Relaxed structures from a DFT study of a free-standing 1.07 nm thick (111) film of NiAl (Pm-3m); 13 atomic layers, both faces Al-terminated, with 7.1 F atoms/nm² adsorbed in an ordered layer on the top face

They can include metastable forms, forms that only their symmetry keeps from distorting, and reference structures, such as a clean host or a free molecule. Many lattices were held, and may come from another functional.

A film (7 Al, 1 F and 6 Ni atoms), relaxed in PBEsol:
14
Lattice="4.0469 0 0 2.0234 3.5047 0 0 0 24.9" pbc="T T F"
Al 0.045 0.045 7.485
Ni 2.069 1.214 8.343
Al 4.093 2.383 9.018
Ni 0.047 0.047 9.928
Al 2.073 1.219 10.766
Ni 4.097 2.388 11.545
Al 0.055 0.056 12.393
Ni 2.083 1.229 13.304
Al 4.108 2.399 13.992
Ni 0.065 0.067 14.884
Al 2.089 1.237 15.826
Ni 4.114 2.407 16.315
Al 0.065 0.066 17.403
F 0.117 0.133 19.054

A film (7 Al, 1 F and 6 Ni atoms), relaxed in r2SCAN:
14
Lattice="4.0469 0 0 2.0234 3.5047 0 0 0 24.9" pbc="T T F"
Al 0.001 0.002 7.524
Ni 2.025 1.171 8.371
Al 4.048 2.339 9.046
Ni 0.001 0.002 9.964
Al 2.025 1.171 10.802
Ni 4.048 2.339 11.574
Al 0.001 0.002 12.426
Ni 2.025 1.171 13.35
Al 4.048 2.339 14.024
Ni 0.001 0.002 14.917
Al 2.025 1.171 15.875
Ni 4.048 2.339 16.348
Al 0.001 0.002 17.436
F 0.001 0.002 19.08
